Relaxed structures from a DFT study of the reaction H2O* → OH* + H* on Ir(111) precovered with 9.7 O per nm²

They can include metastable forms and reference structures, such as a clean host or a free molecule. Learned potentials proposed many of the starting structures, and made any amorphous part.

A slab (Ir96O10), relaxed in rev-vdW-DF2 with the first 64 atoms held:
106
Lattice="10.9144 0 0 -5.4572 9.4522 0 0 0 27.5" pbc="T T F"
Ir 1.364 0.788 6
Ir 4.093 0.788 6
Ir 6.822 0.788 6
Ir 9.55 0.788 6
Ir 0 3.151 6
Ir 2.729 3.151 6
Ir 5.457 3.151 6
Ir 8.186 3.151 6
Ir -1.364 5.514 6
Ir 1.364 5.514 6
Ir 4.093 5.514 6
Ir 6.822 5.514 6
Ir -2.729 7.877 6
Ir 0 7.877 6
Ir 2.729 7.877 6
Ir 5.457 7.877 6
Ir 0 0 8.228
Ir 2.729 0 8.228
Ir 5.457 0 8.228
Ir 8.186 0 8.228
Ir -1.364 2.363 8.228
Ir 1.364 2.363 8.228
Ir 4.093 2.363 8.228
Ir 6.822 2.363 8.228
Ir -2.729 4.726 8.228
Ir 0 4.726 8.228
Ir 2.729 4.726 8.228
Ir 5.457 4.726 8.228
Ir -4.093 7.089 8.228
Ir -1.364 7.089 8.228
Ir 1.364 7.089 8.228
Ir 4.093 7.089 8.228
Ir 0 1.575 10.456
Ir 2.729 1.575 10.456
Ir 5.457 1.575 10.456
Ir 8.186 1.575 10.456
Ir -1.364 3.938 10.456
Ir 1.364 3.938 10.456
Ir 4.093 3.938 10.456
Ir 6.822 3.938 10.456
Ir -2.729 6.301 10.456
Ir 0 6.301 10.456
Ir 2.729 6.301 10.456
Ir 5.457 6.301 10.456
Ir -4.093 8.665 10.456
Ir -1.364 8.665 10.456
Ir 1.364 8.665 10.456
Ir 4.093 8.665 10.456
Ir 1.364 0.788 12.684
Ir 4.093 0.788 12.684
Ir 6.822 0.788 12.684
Ir 9.55 0.788 12.684
Ir 0 3.151 12.684
Ir 2.729 3.151 12.684
Ir 5.457 3.151 12.684
Ir 8.186 3.151 12.684
Ir -1.364 5.514 12.684
Ir 1.364 5.514 12.684
Ir 4.093 5.514 12.684
Ir 6.822 5.514 12.684
Ir -2.729 7.877 12.684
Ir 0 7.877 12.684
Ir 2.729 7.877 12.684
Ir 5.457 7.877 12.684
Ir 2.717 0.011 14.916
Ir 8.199 0.01 14.905
Ir -1.347 2.373 14.912
Ir 1.353 2.373 14.911
Ir 4.079 2.351 14.883
Ir 6.841 2.374 14.91
Ir -2.732 4.745 14.89
Ir 0.002 4.704 14.913
Ir 2.732 4.747 14.876
Ir 5.455 4.717 14.913
Ir -4.075 7.101 14.918
Ir -1.361 7.067 14.921
Ir 1.347 7.076 14.886
Ir 4.096 7.088 14.941
Ir 0 9.43 14.889
Ir 5.458 9.431 14.912
Ir 5.462 1.522 17.046
Ir 8.12 1.557 17.144
Ir 4.116 3.907 17.087
Ir -1.272 8.711 17.123
Ir 1.281 8.691 17.119
Ir 2.816 1.585 17.159
Ir 0.011 1.668 17.173
Ir -1.321 3.909 17.177
Ir 1.365 3.907 17.174
Ir 6.746 3.868 17.17
Ir 5.389 6.181 17.155
Ir 0.02 6.341 17.167
Ir 2.746 6.278 17.159
Ir -4.043 8.678 17.228
Ir 4.064 8.688 17.193
Ir -2.716 6.283 17.251
O 9.526 0.842 18.427
O 1.4 0.863 18.437
O 8.131 3.116 18.431
O 1.39 5.511 18.444
O 5.436 7.783 18.384
O 2.607 7.918 18.418
O 2.845 3.168 18.459
O 6.734 5.431 18.465
O -1.301 5.486 18.465
O -2.568 7.97 18.461
